Crystal record: SrCa2SiCl2 (Immm)

This crystal was modelled from Sr3SiCl2 (Immm; itself a constructed crystal) by replacing 66.7% of the Sr by Pb in an ordered pattern, then replacing Pb by Ca.

How was it computed?
Our DFT code relaxed the cell in r2SCAN+rVV10, with our DFT code's soft PAW datasets, plane waves to 500 eV, Gaussian smearing of 0.1 eV. That geometry also served for the hybrid HSE06 (our DFT code) and HLE17 (VASP). A copy was also relaxed with rVV10 (our DFT code).

Computing times, on virtual CPUs of a shared AMD EPYC server
Method | k-points | One run
r2SCAN+rVV10 (our DFT code) | 8×8×8 | 54 s on 1 CPU
rVV10 (our DFT code) | 8×8×8 | 35 s on 1 CPU
r2SCAN (our DFT code) | 8×8×8 | 36 s on 1 CPU
HLE17 (VASP) | 8×8×8 | not given
HSE06 (our DFT code) | 5×5×5 | 46 s on 2 CPUs
One run is the wall time to compute the 6-atom cell from scratch, at fixed geometry with those k-points, plus any analysis of its bands, orbitals and charges, which differs between methods.

HLE17 is the meta-GGA TPSS with its exchange raised by a quarter and its correlation halved, for band gaps. The density of states is a broadened average over interpolated bands, and can be 20% or more from the value at the Fermi level itself.

Where are the atoms?
data_SrCa2SiCl2
_symmetry_space_group_name_H-M 'Immm'
_symmetry_Int_Tables_number 71
_cell_length_a 4.269
_cell_length_b 6.021
_cell_length_c 12.852
_cell_angle_alpha 90
_cell_angle_beta 90
_cell_angle_gamma 90
loop_
_atom_site_label
_atom_site_fract_x
_atom_site_fract_y
_atom_site_fract_z
Si1 0 0.5 0
Cl1 0.5 0 0.1811
Sr1 0 0 0
Ca1 0 0 0.3514

What is known of its stability?
At 0 K, r2SCAN+rVV10 finds no imaginary vibration at the zone centre.

What does the calculation predict?
Property | Method and value
Band gap (eV) | r2SCAN+rVV10 gives 0.06, HSE06 gives 0.40, rVV10 gives 0.00, HLE17 gives 0.45
Formation energy (eV/atom) | r2SCAN+rVV10 gives −1.642, rVV10 gives −1.525
Volume per atom (Å³) | r2SCAN+rVV10 gives 27.53, rVV10 gives 27.83
Bulk modulus (GPa) | rVV10 gives 30
Density of states at E_F (states/eV per atom) | rVV10 gives 0.09
Shear modulus (GPa) | rVV10 gives 18
Debye temperature from elasticity (K) | rVV10 gives 285
Highest phonon at Γ (cm⁻¹) | r2SCAN+rVV10 gives 290, rVV10 gives 280

LDA in the program VASP disagrees on the volume per atom, giving 25.07 Å³.